Relaxed surfaces of VMo2Ti2 (I4/mmm)

Miller indices refer to the conventional cell with roughly a = 3.1 Å, c = 15.7 Å. A slab's termination, or an adsorbate's site, needn't be the most stable one. Unless it was free, the lattice is the bulk crystal's, which may come from another functional.

A (001) slab with H added as an adsorbate (HMo16Ti16V8), relaxed in RPBE with the first 20 atoms held:
41
Lattice="6.3354 0 0 0 6.3354 0 0 0 28.7413" pbc="T T F"
Ti 0 0 6.176
Ti 3.168 0 6.176
Ti 0 3.168 6.176
Ti 3.168 3.168 6.176
Mo 1.584 1.584 7.598
Mo 4.752 1.584 7.598
Mo 1.584 4.752 7.598
Mo 4.752 4.752 7.598
V 0 0 9.14
V 3.168 0 9.14
V 0 3.168 9.14
V 3.168 3.168 9.14
Mo 1.584 1.584 10.663
Mo 4.752 1.584 10.663
Mo 1.584 4.752 10.663
Mo 4.752 4.752 10.663
Ti 0 0 12.162
Ti 3.168 0 12.162
Ti 0 3.168 12.162
Ti 3.168 3.168 12.162
Ti 1.582 1.582 14.083
Ti 4.753 1.582 14.083
Ti 1.582 4.753 14.083
Ti 4.753 4.753 14.083
Mo 0 0 15.596
Mo 3.168 0 15.578
Mo 0 3.168 15.578
Mo 3.168 3.168 15.571
V 1.579 1.579 17.1
V 4.756 1.579 17.1
V 1.579 4.756 17.1
V 4.756 4.756 17.1
Mo 3.168 3.168 18.622
Mo 0 0 18.682
Mo 3.168 0 18.651
Mo 0 3.168 18.651
Ti 1.605 1.605 20.06
Ti 4.731 1.605 20.06
Ti 1.605 4.731 20.06
Ti 4.731 4.731 20.06
H 0 0 20.594

A (001) slab with H added as an adsorbate (HMo16Ti16V8), relaxed in RPBE with the first 20 atoms held:
41
Lattice="6.3354 0 0 0 6.3354 0 0 0 28.7413" pbc="T T F"
Ti 0 0 6.176
Ti 3.168 0 6.176
Ti 0 3.168 6.176
Ti 3.168 3.168 6.176
Mo 1.584 1.584 7.598
Mo 4.752 1.584 7.598
Mo 1.584 4.752 7.598
Mo 4.752 4.752 7.598
V 0 0 9.14
V 3.168 0 9.14
V 0 3.168 9.14
V 3.168 3.168 9.14
Mo 1.584 1.584 10.663
Mo 4.752 1.584 10.663
Mo 1.584 4.752 10.663
Mo 4.752 4.752 10.663
Ti 0 0 12.162
Ti 3.168 0 12.162
Ti 0 3.168 12.162
Ti 3.168 3.168 12.162
Ti 1.587 1.584 14.091
Ti 4.749 1.584 14.091
Ti 1.584 4.752 14.062
Ti 4.752 4.752 14.062
Mo 0 3.169 15.57
Mo 3.168 3.17 15.587
Mo 0 6.334 15.57
Mo 3.168 6.333 15.587
V 1.595 1.584 17.134
V 4.74 1.584 17.134
V 1.599 4.752 17.084
V 4.736 4.752 17.084
Mo 0 0.004 18.618
Mo 0 3.164 18.618
Mo 3.168 0.017 18.661
Mo 3.168 3.15 18.661
Ti 1.596 4.752 20.015
Ti 4.739 4.752 20.015
Ti 1.446 1.584 20.211
Ti 4.89 1.584 20.211
H 0 1.584 21.507
